Relaxed point defects in AlGe (P-1)

Each is one defect in a periodic cell, named by the atoms that it adds and removes. Nearby atoms may have rearranged, and its site needn't be the most stable one. Unless it was free, the lattice is the bulk crystal's, which may come from another functional.

One interstitial Ne atom (Al32Ge32Ne), relaxed in r2SCAN with the lattice free:
65
Lattice="-2.2888 11.1583 -0.0407 -10.2998 -1.3516 -5.4059 -10.8751 -6.1365 5.4089" pbc="T T T"
Ge -12.869 1.936 -4.28
Ge -10.763 5.689 -4.265
Ge -10.683 -1.79 -4.241
Al -12.794 -0.515 -3.851
Al -8.534 -0.496 -3.763
Al -10.734 3.249 -3.794
Al -12.86 6.936 -3.773
Ne -6.238 1.182 -2.7
Al -14.575 -0.856 -1.7
Al -10.338 -0.912 -1.653
Al -18.827 -0.848 -1.663
Al -12.518 2.834 -1.687
Al -8.277 2.822 -1.702
Al -16.762 2.853 -1.706
Al -14.647 6.539 -1.706
Al -10.426 6.542 -1.67
Al -6.134 6.517 -1.66
Al -16.589 -4.602 -1.592
Al -3.945 2.875 -1.636
Al -6.011 -0.966 -1.327
Ge -14.414 -3.292 -1.211
Ge -16.666 0.426 -1.2
Ge -12.421 0.394 -1.191
Ge -14.606 4.111 -1.173
Ge -10.361 4.102 -1.178
Ge -6.106 4.073 -1.225
Ge -12.511 7.819 -1.157
Ge -4.002 7.847 -1.17
Ge -18.689 -3.289 -1.14
Ge -3.809 0.417 -1.121
Ge -18.85 4.113 -1.145
Ge -8.241 7.744 -1.14
Ge -8.202 0.34 -1.045
Ge -19.542 -4.174 1.134
Ge -15.148 -4.1 1.064
Ge -13.128 -0.42 1.131
Ge -17.398 -0.346 1.113
Ge -11.033 3.288 1.146
Ge -6.79 3.285 1.121
Ge -4.715 6.995 1.122
Ge -10.928 -4.154 1.206
Ge -8.934 -0.469 1.23
Ge -4.664 -0.47 1.155
Ge -19.535 3.325 1.201
Ge -15.277 3.297 1.152
Ge -8.972 6.972 1.174
Al -17.338 -2.793 1.356
Al -6.762 0.842 1.611
Al -19.505 0.882 1.634
Al -15.213 0.857 1.643
Al -4.651 4.562 1.623
Al -6.812 8.248 1.643
Al -8.774 -2.906 1.716
Al -13.011 -2.847 1.669
Al -10.99 0.86 1.681
Al -8.877 4.544 1.681
Al -17.362 4.574 1.676
Al -13.122 4.565 1.663
Al -12.779 0.462 3.745
Al -14.905 4.151 3.77
Al -10.689 4.189 3.757
Al -10.56 -3.244 3.864
Ge -12.671 -1.969 4.256
Ge -10.626 1.755 4.259
Ge -12.77 5.465 4.256
